Relaxed surfaces of Bi2MoO6 (Cmce)

Miller indices refer to the conventional cell with roughly a = 5.4 Å, b = 16.9 Å, c = 5.5 Å. A slab's termination, or an adsorbate's site, needn't be the most stable one. Unless it was free, the lattice is the bulk crystal's, which may come from another functional.

A (130) slab (12 Bi, 6 Mo and 36 O atoms), relaxed in r2SCAN with the first 22 atoms held:
54
Lattice="5.3915 0 0 0 11.58 0 0 0 26.7741" pbc="T T F"
O 3.102 8.395 11.148
O 1.348 10.425 11.246
O 4.044 10.863 11.67
O 0.406 1.313 11.768
O 1.348 3.921 12.425
O 4.044 3.915 12.42
Bi 2.819 5.777 12.354
Mo 2.696 9.708 12.423
Bi 2.573 2.058 12.491
O 4.985 6.523 13.077
O 1.348 8.553 13.175
O 4.044 8.991 13.599
O 2.289 11.021 13.697
O 4.044 2.043 14.349
Bi 5.268 3.905 14.283
Bi 0.123 0.186 14.42
O 1.348 2.049 14.354
Mo 0 7.836 14.352
O 3.102 4.65 15.007
O 1.348 6.681 15.104
O 4.044 7.118 15.529
O 0.406 9.149 15.626
O 2.52 1.711 6.993
O 4.389 3.434 8.071
Mo 3.163 2.251 8.465
O 4.098 7.685 8.607
Bi 2.701 5.981 8.673
O 1.51 7.781 8.746
Bi 2.93 9.444 9.059
O 1.352 0.656 9.284
O 5.036 10.032 9.433
O 4.067 1.019 9.527
O 2.105 3.288 9.517
Mo 0.156 0.053 10.374
O 1.271 5.745 10.386
O 3.969 5.745 10.429
Bi 0.035 7.715 10.362
Bi 0.103 3.91 10.556
Bi 2.798 2.054 16.218
O 1.273 0.218 16.345
O 3.967 0.218 16.388
Mo 2.852 5.91 16.4
Bi 2.73 9.828 16.412
O 1.372 4.945 17.247
O 4.8 2.676 17.257
O 2.34 7.511 17.341
O 4.048 5.308 17.49
Bi 0.235 8.099 17.715
O 4.206 9.763 18.028
Bi 0.005 11.562 18.101
O 1.402 9.859 18.167
Mo 0.467 3.712 18.309
O 1.693 2.529 18.704
O 5.216 4.253 19.781

A (131) slab (16 Bi, 8 Mo and 48 O atoms), relaxed in r2SCAN with the first 32 atoms held:
72
Lattice="7.614 0 0 -1.9195 10.083 0 0 0 26.785" pbc="T T F"
O 0.277 0.486 11.024
O 1.882 7.74 11.042
O 5.689 7.733 11.037
O 5.7 1.905 11.651
Bi -0.108 8.846 11.696
Mo -0.011 2.156 11.824
Mo 3.796 2.156 11.824
Bi 1.8 5.647 11.808
Bi 3.873 8.748 11.84
O 1.893 2.407 11.996
Bi 5.782 5.549 11.951
O -0.298 3.827 12.623
O -0.016 6.662 12.61
O 3.791 6.655 12.606
O 4.084 3.502 13.096
O 3.802 0.827 13.22
O -0.005 1.329 13.565
O 5.407 8.738 13.689
O 1.893 5.577 14.175
O 5.7 5.584 14.179
O 2.175 8.413 14.162
Bi 3.709 6.69 14.834
O -0.016 9.832 14.789
Bi 5.618 3.491 14.945
Mo 0 0 14.961
Mo 3.807 0 14.961
Bi 0.077 6.592 14.977
O 5.711 0.251 15.134
Bi 1.985 3.393 15.089
O -0.005 4.499 15.743
O 3.802 4.506 15.748
O 3.519 1.67 15.761
O 0.312 5.592 7.319
O -0.362 2.903 7.587
O 4.383 3.107 7.629
O 3.897 0.019 7.716
O 5.508 9.831 7.762
Bi 2.128 0.794 8.546
Mo -0.103 4.363 8.488
Bi 5.73 0.786 8.571
O 2.019 3.824 8.599
O 3.594 6.05 8.572
Bi 5.558 7.895 8.697
Mo 3.741 4.222 8.773
Bi 1.704 7.398 8.804
O 5.844 4.818 9.026
O -0.068 8.863 9.412
O 3.765 8.807 9.496
O 0.637 5.81 9.867
O 0.042 3.008 10.217
O 3.422 1.038 10.354
O 3.922 3.721 10.528
O 5.569 8.518 16.257
O 0.375 1.118 16.431
O 1.835 9.231 16.569
O 1.24 6.429 16.918
O 5.726 3.432 17.289
O 1.945 3.376 17.373
O 3.647 7.421 17.759
Bi 0.173 4.841 17.981
Mo 5.75 8.017 18.012
Bi 3.933 4.345 18.088
Bi 1.669 1.362 18.239
Bi 5.68 1.37 18.214
O 5.897 6.189 18.213
O -0.142 8.416 18.186
Mo 1.98 7.876 18.297
O 3.983 2.408 19.023
O -0.1 2.138 19.069
O 5.108 9.132 19.156
O 2.239 9.336 19.198
O 1.565 6.647 19.466

A (111) slab (12 Bi, 6 Mo and 36 O atoms), relaxed in r2SCAN with the first 20 atoms held:
54
Lattice="7.614 0 0 1.8982 8.5253 0 0 0 25.5765" pbc="T T F"
O 3.802 0.128 10.865
O 7.609 0.722 11.001
Bi 5.618 3.24 11.488
Bi 1.985 3.201 11.658
O 3.802 4.479 11.861
O 7.609 4.471 11.86
O 1.61 6.806 12.1
O 5.993 6.678 12.659
O 3.802 8.228 12.72
Mo 0 0 12.788
Mo 3.807 0 12.788
O 5.711 0.297 12.856
O 3.519 1.848 12.917
O 7.902 1.719 13.476
O 5.711 4.046 13.715
O 1.904 4.054 13.717
Bi 7.527 5.324 13.919
Bi 3.894 5.285 14.088
O 1.904 7.803 14.576
O 5.711 8.398 14.712
O 4.076 1.465 7.381
Bi 1.647 3.873 7.945
Bi 5.387 3.663 7.976
O 3.632 5.006 8.073
O 7.584 5.08 8.108
O 7.34 2.232 8.322
O 5.207 7.564 8.547
O 2.462 7.723 8.538
Mo 3.629 0.735 8.921
O 5.759 0.158 9.06
Mo 7.44 0.638 9.182
O 1.976 1.446 9.185
O 4.508 2.553 9.607
O 1.83 4.721 9.91
O 5.696 4.85 9.912
Bi 3.787 6.11 9.922
Bi 7.584 6.017 10.198
Bi 1.928 2.508 15.379
Bi 5.726 2.416 15.654
O 3.816 3.676 15.664
O 7.683 3.805 15.667
O 5.004 5.972 15.969
O 7.536 7.079 16.392
Mo 2.073 7.888 16.395
O 3.754 8.367 16.517
Mo 5.883 7.79 16.656
O 7.05 0.802 17.038
O 4.305 0.961 17.029
O 2.172 6.293 17.254
O 1.928 3.446 17.468
O 5.88 3.519 17.503
Bi 7.865 4.652 17.632
Bi 4.125 4.862 17.6
O 5.436 7.06 18.196

A (101) slab (24 Bi, 12 Mo and 72 O atoms), relaxed in r2SCAN with the first 36 atoms held:
108
Lattice="7.614 0 0 0 16.6202 0 0 0 24.6714" pbc="T T F"
O 7.337 1.83 11.097
O 3.53 14.79 11.097
Bi 3.73 5.442 11.297
Bi 7.537 11.178 11.297
Mo 0.011 0 11.384
Mo 3.818 0 11.384
O 1.914 0.305 11.384
O 1.914 4.151 11.384
O 5.721 4.159 11.384
O 5.721 8.005 11.384
O 1.914 8.615 11.384
O 1.914 12.461 11.384
O 5.721 12.469 11.384
O 5.721 16.315 11.384
Bi 0.098 5.442 11.471
Bi 3.905 11.178 11.471
O 4.105 1.83 11.671
O 0.298 14.79 11.671
O 1.632 6.48 13.001
O 5.439 10.14 13.001
Bi 5.639 2.868 13.2
Bi 1.832 13.752 13.2
O 0.016 0.305 13.287
O 0.016 4.151 13.287
O 3.823 4.159 13.287
O 3.823 8.005 13.287
Mo 1.919 8.31 13.287
Mo 5.726 8.31 13.287
O 0.016 8.615 13.287
O 0.016 12.461 13.287
O 3.823 12.469 13.287
O 3.823 16.315 13.287
Bi 2.007 2.868 13.374
Bi 5.814 13.752 13.374
O 6.014 6.48 13.574
O 2.207 10.14 13.574
O 4.21 0.681 6.353
O 0.403 15.939 6.353
O 1.778 4.225 7.556
O 5.751 4.413 7.56
O 1.815 8.336 7.566
O 5.622 8.284 7.566
O 1.944 12.208 7.56
O 5.585 12.395 7.556
Bi 0.026 5.445 7.684
Bi 3.833 11.175 7.684
Mo 7.413 0.055 7.76
O 7.202 1.837 7.831
Bi 3.922 5.539 7.789
Bi 0.115 11.081 7.789
O 3.395 14.783 7.831
Mo 3.606 16.566 7.76
O 1.977 0.668 7.889
O 5.784 15.952 7.889
Bi 1.797 2.918 9.301
Mo 5.831 8.254 9.294
Mo 2.024 8.366 9.294
Bi 5.604 13.702 9.301
O 3.722 4.12 9.398
O 4.974 6.503 9.406
O 7.518 7.627 9.378
O 3.711 8.993 9.378
O 1.167 10.117 9.406
O 7.529 12.5 9.398
O 4.075 0.593 9.463
Bi 5.771 2.846 9.534
O 7.588 4.264 9.465
O 3.781 12.356 9.465
Bi 1.964 13.774 9.534
O 0.268 16.027 9.463
O 2.241 6.553 9.59
O 6.048 10.067 9.59
O 3.496 1.757 15.081
Bi 7.58 5.464 15.137
Bi 3.773 11.156 15.137
O 7.303 14.863 15.081
O 5.763 4.046 15.207
O 1.662 7.717 15.208
O 5.469 8.903 15.208
O 1.956 12.574 15.207
O 5.833 0.683 15.293
O 0.763 1.807 15.265
O 2.015 4.19 15.273
O 5.822 12.43 15.273
O 4.57 14.813 15.265
O 2.026 15.937 15.293
Mo 7.52 0.056 15.377
Bi 3.94 5.392 15.37
Bi 0.133 11.228 15.37
Mo 3.713 16.564 15.377
O 6.149 6.473 16.84
O 3.76 7.642 16.783
O 7.567 8.978 16.783
O 2.342 10.147 16.84
Bi 1.815 2.771 16.882
Mo 5.938 8.255 16.912
Mo 2.131 8.365 16.912
Bi 5.622 13.849 16.882
Bi 5.712 2.865 16.987
Bi 1.904 13.755 16.987
O 0.115 0.026 17.105
O 7.6 3.898 17.112
O 3.959 4.085 17.116
O 0.152 12.535 17.116
O 3.793 12.723 17.112
O 3.922 16.594 17.105
O 1.527 7.629 18.319
O 5.334 8.991 18.319

A (130) slab (20 Bi, 10 Mo and 60 O atoms), relaxed in r2SCAN with the first 36 atoms held:
90
Lattice="5.3915 0 0 0 11.58 0 0 0 34.4907" pbc="T T F"
O 4.044 8.991 13.599
O 2.289 11.021 13.697
O 4.044 2.043 14.349
Bi 5.268 3.905 14.283
Bi 0.123 0.186 14.42
O 1.348 2.049 14.354
Mo 0 7.836 14.352
O 3.102 4.65 15.007
O 1.348 6.681 15.104
O 4.044 7.118 15.529
O 0.406 9.149 15.626
Bi 2.819 2.033 16.212
O 1.348 0.176 16.284
O 4.044 0.171 16.278
Mo 2.696 5.964 16.281
Bi 2.573 9.894 16.349
O 4.985 2.778 16.936
O 1.348 4.809 17.033
O 4.044 5.246 17.458
O 2.289 7.277 17.555
Bi 5.268 0.161 18.141
Mo 0 4.091 18.21
O 1.348 9.884 18.213
O 4.044 9.878 18.207
Bi 0.123 8.022 18.278
O 3.102 0.906 18.865
O 1.348 2.936 18.962
O 4.044 3.374 19.387
O 0.406 5.404 19.484
Mo 2.696 2.219 20.139
O 1.348 8.012 20.142
O 4.044 8.006 20.136
Bi 2.819 9.869 20.071
Bi 2.573 6.15 20.207
O 4.985 10.614 20.794
O 1.348 1.064 20.891
O 2.333 1.838 7.117
O 4.31 3.496 8.115
Mo 3.209 2.19 8.527
O 4.163 7.63 8.539
Bi 2.767 5.938 8.642
O 1.547 7.734 8.611
Bi 3.012 9.422 8.809
O 4.317 0.861 9.135
O 1.67 0.38 9.378
O 5.066 9.956 9.47
O 2.257 3.014 9.866
O 1.301 5.71 10.293
Bi 0.154 7.704 10.256
Mo 0.296 11.568 10.341
O 3.977 5.786 10.448
Bi 0.16 3.841 10.551
O 2.805 8.686 10.886
O 0.169 1.454 11.468
O 1.121 10.513 11.561
O 3.855 10.965 11.634
Bi 2.876 5.778 12.342
O 1.348 3.904 12.422
O 4.011 3.89 12.433
Mo 2.823 9.817 12.449
Bi 2.62 2.1 12.503
O 4.884 6.435 13.154
O 1.299 8.462 13.201
O 3.995 1.593 21.29
O 2.188 3.62 21.337
Mo 0.127 0.237 22.041
Bi 5.316 7.955 21.987
Bi 0.18 4.276 22.148
O 1.315 6.165 22.058
O 4.043 6.15 22.069
O 1.16 10.67 22.856
O 3.817 11.121 22.929
O 2.865 8.601 23.022
O 0.109 1.369 23.605
Bi 2.856 6.214 23.94
O 1.281 4.269 24.042
Mo 2.991 10.067 24.149
Bi 2.849 2.351 24.235
O 3.997 4.345 24.198
O 4.953 7.041 24.625
O 2.37 0.099 25.02
O 4.366 9.675 25.113
O 1.621 9.194 25.356
Bi 0.316 0.633 25.681
Bi 0.071 4.117 25.848
O 4.243 2.321 25.88
O 1.467 2.425 25.952
Mo 0.514 7.865 25.964
O 1.614 6.559 26.376
O 5.029 8.217 27.373

A (131) slab (24 Bi, 12 Mo and 72 O atoms), relaxed in r2SCAN with the first 36 atoms held:
108
Lattice="7.614 0 0 -1.9195 10.083 0 0 0 33.0602" pbc="T T F"
O -0.005 1.329 13.565
O 5.407 8.738 13.689
O 1.893 5.577 14.175
O 5.7 5.584 14.179
O 2.175 8.413 14.162
Bi 3.709 6.69 14.834
O -0.016 9.832 14.789
Bi 5.618 3.491 14.945
Mo 0 0 14.961
Mo 3.807 0 14.961
Bi 0.077 6.592 14.977
O 5.711 0.251 15.134
Bi 1.985 3.393 15.089
O -0.005 4.499 15.743
O 3.802 4.506 15.748
O 3.519 1.67 15.761
O 0.288 1.345 16.234
O 5.7 8.754 16.357
O 1.893 9.256 16.703
O 1.61 6.581 16.826
O 1.904 3.428 17.317
O 5.711 3.421 17.312
O 5.993 6.256 17.299
O 3.802 7.676 17.926
Bi -0.087 4.534 17.972
Bi 1.822 1.335 18.083
Bi 3.894 4.436 18.115
Mo 1.898 7.927 18.099
Mo 5.705 7.927 18.099
Bi 5.803 1.237 18.226
O -0.005 8.178 18.272
O 0.005 2.35 18.886
O 3.812 2.343 18.881
O 5.417 9.597 18.899
O 2.186 9.272 19.372
O 1.904 6.598 19.495
O 0.171 5.677 7.13
O -0.325 2.98 7.723
O 4.428 3.196 7.687
O 3.893 0.16 7.758
O 5.534 9.989 7.782
Mo -0.09 4.572 8.424
Bi 2.081 0.944 8.506
O 2.03 3.998 8.49
Bi 5.752 0.951 8.568
O 3.629 6.204 8.582
Bi 5.57 7.99 8.648
Mo 3.747 4.355 8.774
Bi 1.816 7.635 8.767
O 5.862 4.977 9.026
O 3.749 8.913 9.441
O -0.048 9.004 9.394
O 0.707 5.951 9.732
O 0.127 3.308 10.32
O 3.211 1.218 10.415
O 3.867 3.847 10.507
O 5.687 7.83 10.903
O 0.294 0.64 11.032
O 1.934 7.82 10.995
O 5.641 1.877 11.392
Bi -0.186 8.917 11.644
Mo 3.961 2.144 11.844
Mo 0.216 2.334 11.788
Bi 1.759 5.725 11.76
Bi 3.877 8.771 11.827
Bi 5.759 5.448 11.983
O 1.919 2.638 12.22
O -0.042 6.684 12.557
O 3.81 6.687 12.567
O -0.582 3.724 12.822
O 4.176 3.558 12.998
O 3.828 0.828 13.122
O 5.685 7.099 19.938
O 5.337 4.369 20.062
O 2.48 4.203 20.239
O 1.94 1.243 20.503
O 5.702 1.24 20.493
O -0.021 5.289 20.84
Bi 3.753 2.479 21.077
Mo 5.551 5.783 21.217
Bi 3.716 9.239 21.233
Bi 0.139 2.201 21.3
Mo 1.682 5.593 21.272
Bi 0.165 9.093 21.417
O 3.871 6.05 21.668
O 1.605 7.287 22.028
O 7.578 0.106 22.065
O 3.826 0.097 22.158
O 5.645 4.08 22.553
O 6.301 6.709 22.645
O 1.771 4.618 22.74
O 1.191 1.976 23.328
O 3.844 9.097 23.619
O 0.027 9.006 23.666
O 3.65 2.95 24.034
Bi 0.082 0.292 24.293
Mo 5.765 3.572 24.286
Bi 2.023 10.02 24.412
O 5.883 1.722 24.478
Bi 3.76 6.976 24.493
Mo 1.989 3.355 24.636
O -0.132 3.929 24.57
Bi -0.183 6.983 24.555
O 2.223 4.947 25.337
O 5.619 7.767 25.303
O 2.059 8.021 25.278
O 5.084 4.731 25.374
O 1.727 2.25 25.93

A (101) slab (36 Bi, 18 Mo and 108 O atoms), relaxed in r2SCAN with the first 54 atoms held:
162
Lattice="7.614 0 0 0 16.6202 0 0 0 30.3819" pbc="T T F"
O 1.632 6.48 13.001
O 5.439 10.14 13.001
Bi 5.639 2.868 13.2
Bi 1.832 13.752 13.2
O 0.016 0.305 13.287
O 0.016 4.151 13.287
O 3.823 4.159 13.287
O 3.823 8.005 13.287
Mo 1.919 8.31 13.287
Mo 5.726 8.31 13.287
O 0.016 8.615 13.287
O 0.016 12.461 13.287
O 3.823 12.469 13.287
O 3.823 16.315 13.287
Bi 2.007 2.868 13.374
Bi 5.814 13.752 13.374
O 6.014 6.48 13.574
O 2.207 10.14 13.574
O 3.541 1.83 14.904
O 7.348 14.79 14.904
Bi 7.548 5.442 15.104
Bi 3.741 11.178 15.104
Mo 0.021 0 15.191
Mo 3.828 0 15.191
O 5.732 0.305 15.191
O 1.925 4.159 15.191
O 5.732 4.151 15.191
O 1.925 8.005 15.191
O 5.732 8.615 15.191
O 1.925 12.469 15.191
O 5.732 12.461 15.191
O 1.925 16.315 15.191
Bi 3.916 5.442 15.278
Bi 0.108 11.178 15.278
O 0.309 1.83 15.478
O 4.116 14.79 15.478
O 5.449 6.48 16.808
O 1.642 10.14 16.808
Bi 1.843 2.868 17.007
Bi 5.65 13.752 17.007
O 3.834 0.305 17.094
O 0.027 4.159 17.094
O 3.834 4.151 17.094
O 0.027 8.005 17.094
Mo 1.93 8.31 17.094
Mo 5.737 8.31 17.094
O 3.834 8.615 17.094
O 0.027 12.469 17.094
O 3.834 12.461 17.094
O 0.027 16.315 17.094
Bi 5.824 2.868 17.181
Bi 2.017 13.752 17.181
O 2.218 6.48 17.381
O 6.025 10.14 17.381
O 3.947 0.665 6.442
O 0.14 15.955 6.442
O 1.83 4.384 7.589
O 5.752 4.478 7.563
O 5.656 8.26 7.595
O 1.849 8.36 7.595
O 1.945 12.142 7.563
O 5.637 12.236 7.589
Bi 0.028 5.554 7.702
Bi 3.835 11.066 7.702
O 7.5 1.923 7.846
Bi 3.89 5.618 7.825
Bi 0.083 11.002 7.825
O 3.693 14.698 7.846
Mo 7.497 0.129 7.914
Mo 3.69 16.492 7.914
O 1.927 0.198 8.165
O 5.734 16.423 8.165
Bi 1.787 3.021 9.329
Mo 5.875 8.236 9.326
Mo 2.068 8.384 9.326
Bi 5.594 13.599 9.329
Bi 5.788 2.964 9.418
O 3.761 4.186 9.424
O 7.561 7.58 9.396
O 3.754 9.041 9.396
O 7.568 12.434 9.424
Bi 1.981 13.656 9.418
O 7.589 4.358 9.463
O 4.998 6.534 9.48
O 1.191 10.086 9.48
O 3.782 12.262 9.463
O 3.942 0.834 9.59
O 2.316 6.581 9.609
O 6.123 10.039 9.609
O 0.135 15.786 9.59
O 7.366 1.634 10.773
O 3.559 14.987 10.773
O 1.877 4.174 11.318
O 5.684 12.446 11.318
Mo 3.617 0.12 11.405
O 5.709 4.157 11.37
Bi 3.762 5.486 11.354
O 5.75 8.054 11.43
O 1.943 8.566 11.43
Bi 7.569 11.134 11.354
O 1.902 12.463 11.37
Mo 7.424 16.5 11.405
O 1.884 0.358 11.464
O 5.691 16.262 11.464
Bi 0.073 5.543 11.596
Bi 3.88 11.077 11.596
O 4.091 1.87 11.832
O 0.284 14.75 11.832
O 7.373 1.87 18.55
O 3.566 14.75 18.55
Bi 3.776 5.543 18.785
Bi 7.583 11.077 18.785
O 1.966 0.358 18.918
O 5.773 16.262 18.918
Mo 0.232 0.12 18.977
O 5.754 4.157 19.011
Bi 0.088 5.486 19.028
O 5.713 8.054 18.951
O 1.906 8.566 18.951
Bi 3.895 11.134 19.028
O 1.947 12.463 19.011
Mo 4.039 16.5 18.977
O 1.973 4.174 19.063
O 5.78 12.446 19.063
O 4.098 1.634 19.609
O 0.291 14.987 19.609
O 7.522 0.834 20.792
O 1.534 6.581 20.773
O 5.341 10.039 20.773
O 3.715 15.786 20.792
O 3.875 4.358 20.919
O 6.466 6.534 20.902
O 2.659 10.086 20.902
O 0.068 12.262 20.919
Bi 5.675 2.964 20.964
O 0.089 4.186 20.958
O 3.903 7.58 20.986
O 0.095 9.041 20.986
O 3.896 12.434 20.958
Bi 1.868 13.656 20.964
Bi 2.063 3.021 21.053
Mo 5.588 8.236 21.055
Mo 1.781 8.384 21.055
Bi 5.87 13.599 21.053
O 1.923 0.198 22.217
O 5.73 16.423 22.217
Mo 3.966 0.129 22.468
O 3.963 1.923 22.536
O 0.156 14.698 22.536
Mo 0.159 16.492 22.468
Bi 7.573 5.618 22.557
Bi 3.766 11.002 22.557
Bi 3.821 5.554 22.68
Bi 0.014 11.066 22.68
O 2.02 4.384 22.793
O 5.711 4.478 22.819
O 5.808 8.26 22.787
O 2 8.36 22.787
O 1.904 12.142 22.819
O 5.827 12.236 22.793
O 7.517 0.665 23.94
O 3.71 15.955 23.94

A (111) slab (20 Bi, 10 Mo and 60 O atoms), relaxed in r2SCAN with the first 34 atoms held:
90
Lattice="7.614 0 0 1.8982 8.5253 0 0 0 32.9983" pbc="T T F"
O 5.711 0.297 12.856
O 3.519 1.848 12.917
O 7.902 1.719 13.476
O 5.711 4.046 13.715
O 1.904 4.054 13.717
Bi 7.527 5.324 13.919
Bi 3.894 5.285 14.088
O 1.904 7.803 14.576
O 5.711 8.398 14.712
Bi 1.822 2.39 15.199
Bi 5.803 2.351 15.369
O 3.812 3.621 15.571
O 7.619 3.629 15.572
O 5.428 5.956 15.811
O 2.197 5.828 16.37
O 7.619 7.378 16.431
Mo 1.909 7.675 16.499
Mo 5.716 7.675 16.499
O 7.337 0.998 16.628
O 3.812 7.973 16.567
O 4.105 0.869 17.187
O 1.914 3.196 17.426
O 5.721 3.204 17.428
Bi 3.73 4.474 17.629
Bi 7.712 4.435 17.799
O 5.721 6.953 18.287
O 1.914 7.548 18.423
Bi 5.639 1.54 18.91
Bi 2.007 1.501 19.08
O 3.823 2.779 19.283
O 7.63 2.771 19.281
O 1.632 5.106 19.522
O 6.014 4.978 20.081
O 3.823 6.528 20.142
O 4.054 1.274 7.165
Bi 5.544 3.647 7.917
Bi 1.739 3.689 7.918
O 3.697 4.9 8.045
O 7.57 4.864 8.034
O 7.416 2.072 8.137
O 5.303 7.513 8.659
O 2.555 7.664 8.669
Mo 3.736 0.734 8.773
O 5.799 0.029 9.037
O 2.109 1.498 9.107
Mo 7.457 0.6 9.18
O 4.693 2.364 9.478
O 1.824 4.604 9.849
O 5.714 4.699 9.881
Bi 3.796 5.989 9.881
Bi 7.589 5.873 10.057
O 3.852 0.182 10.905
O 7.648 0.968 10.933
Bi 5.558 3.137 11.605
Bi 1.96 3.059 11.772
O 3.781 4.382 11.788
O 7.567 4.469 11.838
O 9.151 6.984 11.917
O 5.863 6.653 12.727
O 3.78 8.223 12.653
Mo 5.884 8.501 12.664
Mo 2.055 8.442 12.849
Mo 1.763 6.909 20.149
O 3.671 0.172 20.271
Mo 5.548 6.849 20.334
O 7.651 7.127 20.345
O 2.281 8.367 21.081
O 1.967 2.357 21.16
O 5.752 2.443 21.211
Bi 7.573 3.766 21.227
Bi 3.976 3.689 21.393
O 1.886 5.857 22.066
O 5.682 6.643 22.093
Bi 1.944 0.952 22.941
Bi 5.737 0.836 23.117
O 3.819 2.126 23.117
O 7.709 2.221 23.149
O 4.84 4.462 23.521
Mo 2.076 6.225 23.819
O 7.425 5.327 23.891
O 3.735 6.796 23.962
Mo 5.797 6.092 24.225
O 8.877 7.687 24.33
O 6.129 7.837 24.339
O 2.118 4.753 24.861
O 5.837 1.926 24.953
O 1.964 1.961 24.964
Bi 7.795 3.137 25.081
Bi 3.989 3.179 25.081
O 5.48 5.551 25.833

A (110) slab (12 Bi, 6 Mo and 36 O atoms), relaxed in r2SCAN+rVV10 with the first 24 atoms held:
54
Lattice="5.3862 0 0 0 8.6433 0 0 0 29.68" pbc="T T F"
O 2.299 2.57 11.585
Bi 0.109 3.519 11.895
O 1.347 0.127 12.198
O 4.04 0.704 12.386
Bi 2.802 5.955 12.689
O 4.992 6.905 12.999
Mo 0 0 13.566
O 1.347 4.334 13.57
O 4.04 4.309 13.562
O 0.394 1.739 14.133
Bi 2.584 2.688 14.443
O 1.347 7.939 14.746
O 4.04 8.516 14.934
Bi 5.277 5.124 15.237
O 3.087 6.074 15.547
O 1.347 3.503 16.118
O 4.04 3.478 16.11
Mo 2.693 7.812 16.114
O 2.299 0.907 16.681
Bi 0.109 1.857 16.991
O 1.347 7.108 17.294
O 4.04 7.685 17.482
Bi 2.802 4.293 17.785
O 4.992 5.243 18.095
O 3.681 2.281 7.393
O 5.212 0.058 7.933
Bi 2.887 7.707 8.023
O 0.754 3.158 8.303
Mo 4.998 1.805 8.391
O 4.145 6.034 8.404
O 1.523 6.132 8.491
Bi 2.66 4.443 9.183
O 1.58 1.002 9.582
O 4.229 1.845 10.036
Bi 0.001 6.739 10.041
O 3.261 7.891 10.164
O 1.335 5.06 10.931
Mo 2.579 0.899 11.024
O 4.032 5.149 10.994
O 1.339 2.664 18.686
O 4.029 2.752 18.749
Mo 5.272 6.913 18.656
O 0.568 8.565 19.516
Bi 2.694 1.073 19.639
O 1.536 5.967 19.644
O 4.273 6.811 20.098
Bi 5.353 3.37 20.497
O 4.216 1.68 21.189
O 1.452 1.778 21.276
Mo 2.305 6.008 21.289
O 3.447 4.654 21.377
Bi 0.194 0.105 21.657
O 2.519 7.755 21.747
O 0.988 5.531 22.287

A (130) slab (12 Bi, 6 Mo and 36 O atoms), relaxed in r2SCAN+rVV10 with the first 22 atoms held:
54
Lattice="5.3862 0 0 0 11.4966 0 0 0 26.716" pbc="T T F"
O 3.087 8.315 11.121
O 1.347 10.342 11.23
O 4.04 10.776 11.655
O 0.394 1.307 11.763
Bi 2.802 5.727 12.339
O 1.347 3.883 12.409
O 4.04 3.864 12.391
Mo 2.693 9.622 12.4
Bi 2.584 2.021 12.462
O 4.992 6.441 13.037
O 1.347 8.468 13.146
O 4.04 8.902 13.57
O 2.299 10.929 13.679
O 1.347 2.009 14.325
O 4.04 1.99 14.307
Bi 5.277 3.853 14.254
Mo 0 7.748 14.316
Bi 0.109 0.146 14.377
O 3.087 4.566 14.953
O 1.347 6.594 15.061
O 4.04 7.028 15.486
O 0.394 9.055 15.595
O 2.478 1.721 6.997
O 4.377 3.421 8.059
Mo 3.149 2.243 8.464
O 4.088 7.627 8.596
Bi 2.691 5.929 8.669
O 1.496 7.73 8.739
Bi 2.916 9.38 9.045
O 1.366 0.674 9.288
O 5.035 9.964 9.416
O 4.066 1.012 9.515
O 2.127 3.282 9.548
Mo 0.156 0.056 10.359
O 1.272 5.708 10.394
O 3.967 5.697 10.416
Bi 0.027 7.657 10.363
Bi 0.092 3.869 10.549
Bi 2.785 2.005 16.167
O 1.273 0.176 16.3
O 3.965 0.165 16.322
Mo 2.849 5.818 16.357
Bi 2.72 9.713 16.353
O 4.82 2.591 17.168
O 1.373 4.862 17.201
O 2.342 7.406 17.3
O 4.059 5.2 17.428
Bi 0.223 7.99 17.671
O 4.19 9.64 17.978
Bi 5.384 11.441 18.047
O 1.395 9.743 18.12
Mo 0.456 3.63 18.252
O 1.684 2.453 18.657
O 5.171 4.153 19.719

A (131) slab (16 Bi, 8 Mo and 48 O atoms), relaxed in r2SCAN+rVV10 with the first 32 atoms held:
72
Lattice="7.5989 0 0 -1.9272 10.0002 0 0 0 26.7222" pbc="T T F"
O 0.261 0.504 10.986
O 1.863 7.718 11.027
O 5.663 7.696 11.012
O 5.681 1.916 11.627
Bi -0.114 8.803 11.687
Mo -0.018 2.165 11.8
Mo 3.781 2.165 11.8
Bi 1.795 5.615 11.787
Bi 3.84 8.716 11.813
Bi 5.749 5.527 11.913
O 1.881 2.415 11.973
O -0.298 3.826 12.614
O -0.027 6.635 12.588
O 3.772 6.613 12.573
O 4.061 3.509 13.071
O 3.79 0.833 13.188
O -0.009 1.332 13.534
O 5.392 8.656 13.651
O 1.881 5.531 14.134
O 5.681 5.552 14.149
O 2.152 8.339 14.108
O -0.027 9.751 14.749
Bi 3.704 6.638 14.809
Mo 0 0 14.922
Mo 3.799 0 14.922
Bi 5.613 3.45 14.909
Bi 0.059 6.551 14.935
Bi 1.968 3.362 15.035
O 5.699 0.249 15.095
O 3.52 1.661 15.736
O -0.009 4.448 15.695
O 3.79 4.47 15.71
O 0.28 5.591 7.29
O -0.378 2.898 7.597
O 4.366 3.093 7.623
O 3.873 0.04 7.722
O 5.497 9.803 7.783
Bi 2.089 0.838 8.531
Mo -0.115 4.378 8.477
O 3.581 6.044 8.535
Bi 5.707 0.837 8.575
O 1.999 3.828 8.584
Bi 5.54 7.846 8.692
Mo 3.725 4.224 8.756
Bi 1.697 7.419 8.787
O 5.81 4.824 9.022
O -0.08 8.823 9.403
O 3.732 8.757 9.481
O 0.616 5.805 9.845
O 0.035 3.029 10.203
O 3.407 1.052 10.334
O 3.899 3.737 10.516
O 5.553 8.429 16.206
O 0.374 1.113 16.388
O 1.819 9.137 16.519
O 1.238 6.361 16.877
O 5.721 3.409 17.242
O 1.934 3.342 17.319
O 3.642 7.342 17.7
Bi 0.157 4.747 17.936
Bi 3.913 4.32 18.031
Mo 5.728 7.941 17.966
Bi 5.673 1.328 18.147
O -0.145 8.338 18.139
Bi 1.692 1.328 18.191
O 5.872 6.121 18.187
Mo 1.968 7.788 18.245
O 3.956 2.363 18.939
O -0.092 2.126 19
O 5.087 9.072 19.099
O 2.232 9.268 19.125
O 1.574 6.574 19.432
